Relaxed structures: P63/mmc Ti3Al(0001) on Fm-3m K2Te(111)

1 cell of Ti3Al(0001) on 1 of K2Te(111), with [2-1-10] along [10-1]; the film is strained by +0.2% and +0.2% in the plane and +0.0% along its normal. The learned potential PET-MAD placed the film on the substrate, for up to three pairs of terminations. DFT then relaxed up to 6 Å on each side of the interface, with the rest of the substrate held and the rest of the film rigid, and the same atoms of each slab alone.

The interface (5 Al, 8 K, 4 Te and 15 Ti atoms), relaxed in r2SCAN+rVV10:
32
Lattice="5.7496 0 0 -2.8748 4.9793 0 0 0 40.32" pbc="T T F"
K -0.001 3.322 6.754
Te 0 0.001 7.859
K 2.883 1.669 9.073
K 0 0 11.406
Te 2.875 1.66 12.58
K 0 3.32 13.754
K 2.875 1.66 16.101
Te 0 3.32 17.275
K 0 0 18.448
K 0.002 3.324 20.916
K 2.875 1.665 21.264
Te 0 0.006 21.865
Ti -0.004 1.667 24.32
Ti -1.441 4.16 24.315
Ti 1.435 4.161 24.32
Al 2.872 1.669 24.418
Al -0.002 0.008 26.598
Ti 2.872 0.026 26.627
Ti 1.45 2.491 26.628
Ti 4.296 2.489 26.627
Ti 0.003 1.636 28.933
Al 2.873 1.669 28.933
Ti -1.468 4.17 28.932
Ti 1.459 4.176 28.932
Al 0 0.009 31.213
Ti 2.875 0.034 31.273
Ti 1.458 2.489 31.272
Ti 4.293 2.485 31.275
Ti -0.005 1.561 33.494
Ti -1.531 4.205 33.497
Ti 1.517 4.202 33.489
Al 2.868 1.665 33.597

The strained slab of P63/mmc Ti3Al(0001) alone (5 Al and 15 Ti atoms), relaxed in r2SCAN+rVV10:
20
Lattice="5.7496 0 0 -2.8748 4.9793 0 0 0 22.4" pbc="T T F"
Al 2.874 1.673 6.545
Ti -1.482 4.188 6.647
Ti -0.002 1.619 6.656
Ti 1.481 4.19 6.656
Al 0.002 0.011 8.911
Ti 2.876 0.041 8.86
Ti 1.462 2.489 8.861
Ti 4.29 2.486 8.86
Ti 0.005 1.64 11.2
Al 2.875 1.673 11.2
Ti -1.466 4.174 11.199
Ti 1.461 4.18 11.2
Al 0.002 0.013 13.48
Ti 2.878 0.038 13.541
Ti 1.46 2.493 13.54
Ti 4.295 2.489 13.542
Ti -0.003 1.565 15.761
Ti -1.528 4.21 15.764
Ti 1.52 4.207 15.757
Al 2.87 1.669 15.864
